Relaxed structures: La2MnPt9

One point defect at a time was put into La2MnPt9: Mn-on-Pt antisite (site 1 of 4); Pt vacancy (site 2 of 4); Pt vacancy (site 3 of 4). The perfect cell has 24 atoms. Its lattice was held, and the atoms relaxed.

La2MnPt9 (P4/mmm), spin-polarized, relaxed in PBEsol (VASP):
{"group": "P4/mmm", "cell": {"a": 4.094, "c": 12.134}, "sites": [["La", "2g", 0, 0, 0.3259], ["Mn", "1a", 0, 0, 0], ["Pt", "1c", 0.5, 0.5, 0], ["Pt", "2e", 0, 0.5, 0.5], ["Pt", "2h", 0.5, 0.5, 0.3234], ["Pt", "4i", 0, 0.5, 0.1474]]}

A neutral Mn-on-Pt antisite (site 1 of 4) in La2MnPt9 (P4/mmm), 24-atom cell, spin-polarized, relaxed in PBEsol (VASP):
{"group": "I4/mmm", "cell": {"a": 5.79, "c": 24.269}, "sites": [["La", "8g", 0, 0.5, 0.1624], ["Mn", "2a", 0, 0, 0], ["Mn", "4c", 0, 0.5, 0], ["Pt", "2b", 0, 0, 0.5], ["Pt", "4e", 0, 0, 0.1602], ["Pt", "4e", 0, 0, 0.3377], ["Pt", "8f", 0.25, 0.25, 0.25], ["Pt", "16m", 0.2473, 0.2473, 0.0719]]}

A neutral Pt vacancy (site 2 of 4) in La2MnPt9 (P4/mmm), 24-atom cell, spin-polarized, relaxed in PBEsol (VASP):
{"group": "Fmmm", "cell": {"a": 8.189, "b": 8.189, "c": 24.269}, "sites": [["La", "16n", 0.2326, 0, 0.0844], ["Mn", "8d", 0.25, 0, 0.25], ["Pt", "4b", 0, 0, 0.5], ["Pt", "8c", 0, 0.25, 0.25], ["Pt", "8e", 0.25, 0.25, 0], ["Pt", "8i", 0, 0, 0.1768], ["Pt", "8i", 0, 0, 0.324], ["Pt", "16j", 0.25, 0.25, 0.175], ["Pt", "16m", 0, 0.2339, 0.4119]]}

A neutral Pt vacancy (site 3 of 4) in La2MnPt9 (P4/mmm), 24-atom cell, spin-polarized, relaxed in PBEsol (VASP):
{"group": "I4mm", "cell": {"a": 5.79, "c": 24.269}, "sites": [["La", "4b", 0, 0.5, 0.163], ["La", "4b", 0, 0.5, 0.3373], ["Mn", "4b", 0, 0.5, 0.4996], ["Pt", "2a", 0, 0, 0.3365], ["Pt", "2a", 0, 0, 0.4997], ["Pt", "2a", 0, 0, 0.6618], ["Pt", "2a", 0, 0, 0.8406], ["Pt", "2a", 0, 0, 0], ["Pt", "8c", 0.2488, 0.2488, 0.0732], ["Pt", "8c", 0.2491, 0.2491, 0.4263], ["Pt", "8c", 0.2493, 0.2493, 0.7505]]}
